Relaxed crystal structures

Sr2Bi2O2Se3 (C2/m), relaxed in r2SCAN:
{"group": "C2/m", "cell": {"a": 13.567, "b": 4.101, "c": 9.582, "beta": 123.18}, "sites": [["Sr", "4i", 0.1069, 0, 0.3977], ["Bi", "4i", 0.3087, 0, 0.8624], ["O", "4i", 0.3126, 0, 0.6479], ["Se", "2a", 0, 0, 0], ["Se", "4i", 0.3714, 0, 0.2858]]}

Sr2Sb2O2S3 (C2), relaxed in r2SCAN:
{"group": "C2", "cell": {"a": 12.945, "b": 3.975, "c": 9.46, "beta": 124.38}, "sites": [["Sr", "4c", 0.0946, 0, 0.3893], ["Sb", "4c", 0.3081, 0.0394, 0.8573], ["O", "4c", 0.3167, -0.0026, 0.6588], ["S", "2a", 0, -0.0304, 0], ["S", "4c", 0.3671, -0.0343, 0.3015]]}

Sr2As2O2Se3 (C2), relaxed in r2SCAN:
{"group": "C2", "cell": {"a": 13.054, "b": 4.128, "c": 9.451, "beta": 124.68}, "sites": [["Sr", "4c", 0.0965, 0, 0.3905], ["As", "4c", 0.3158, 0.0537, 0.8423], ["O", "4c", 0.3206, -0.0001, 0.6605], ["Se", "2a", 0, -0.0485, 0], ["Se", "4c", 0.3592, -0.0664, 0.2943]]}

Sr2Sb2O2S3 (P2/c), relaxed in r2SCAN:
{"group": "P2/c", "cell": {"a": 9.466, "b": 3.98, "c": 12.957, "beta": 124.47}, "sites": [["Sr", "4g", 0.3894, 0.2542, 0.3446], ["Sb", "4g", 0.1427, 0.792, 0.4414], ["O", "4g", 0.3414, 0.7523, 0.4331], ["S", "2e", 0, 0.2212, 0.25], ["S", "4g", 0.3012, 0.2138, 0.6171]]}

Sr2Bi2O3S2 (C2), relaxed in r2SCAN:
{"group": "C2", "cell": {"a": 13.147, "b": 3.927, "c": 9.38, "beta": 128.22}, "sites": [["Sr", "4c", 0.0928, 0, 0.3885], ["Bi", "4c", 0.1629, 0.5502, 0.1081], ["O", "4c", 0.1728, 0.4976, 0.3363], ["O", "2a", 0, 0.9297, 0], ["S", "4c", 0.3585, -0.0251, 0.2788]]}

Sr2Bi2O3Se2 (C2), relaxed in r2SCAN:
{"group": "C2", "cell": {"a": 13.514, "b": 4.032, "c": 9.43, "beta": 128.41}, "sites": [["Sr", "4c", 0.0982, 0, 0.3863], ["Bi", "4c", 0.1582, 0.5461, 0.1048], ["O", "4c", 0.1729, 0.4974, 0.3376], ["O", "2a", 0, 0.9171, 0], ["Se", "4c", 0.358, -0.0248, 0.2772]]}

Sr2Sb2O2S3 (C2/c), relaxed in r2SCAN:
{"group": "C2/c", "cell": {"a": 15.4, "b": 4.168, "c": 13.325, "beta": 99.11}, "sites": [["Sr", "8f", 0.1965, 0.1055, 0.3424], ["Sb", "8f", 0.0684, 0.6665, 0.1332], ["O", "8f", 0.1677, 0.6035, 0.2423], ["S", "4e", 0, 0.0697, 0.25], ["S", "8f", 0.1529, 0.0652, 0.0493]]}

Sr2Sb2O2Se3 (C2/c), no spin, relaxed in r2SCAN:
{"group": "C2/c", "cell": {"a": 15.978, "b": 4.193, "c": 13.706, "beta": 100.41}, "sites": [["Sr", "8f", 0.1981, 0.1395, 0.3387], ["Sb", "8f", 0.0714, 0.6812, 0.1334], ["O", "8f", 0.1705, 0.6382, 0.2403], ["Se", "4e", 0, 0.1111, 0.25], ["Se", "8f", 0.1525, 0.1072, 0.042]]}

Sr2Sb2O2S3 (C2/m), relaxed in r2SCAN:
{"group": "C2/m", "cell": {"a": 13.003, "b": 3.905, "c": 9.477, "beta": 124.58}, "sites": [["Sr", "4i", 0.0933, 0, 0.3879], ["Sb", "4i", 0.3077, 0, 0.8575], ["O", "4i", 0.3151, 0, 0.6581], ["S", "2a", 0, 0, 0], ["S", "4i", 0.3661, 0, 0.2989]]}

Sr2Sb2O2S3 (P-1), relaxed in r2SCAN:
{"group": "P-1", "cell": {"a": 6.793, "b": 7.962, "c": 9.434, "alpha": 90.16, "beta": 122, "gamma": 72.87}, "sites": [["Sr", "2i", 0.1963, 0.2025, 0.3941], ["Sr", "2i", 0.1885, 0.7012, 0.3859], ["Sb", "2i", 0.3505, 0.9125, 0.1274], ["Sb", "2i", 0.4291, 0.3919, 0.1608], ["O", "2i", 0.3688, 0.9076, 0.3407], ["O", "2i", 0.3712, 0.4067, 0.3433], ["S", "2i", 0.0016, 0.2272, 0.0007], ["S", "2i", 0.742, 0.0817, 0.3026], ["S", "2i", 0.742, 0.5452, 0.3056]]}
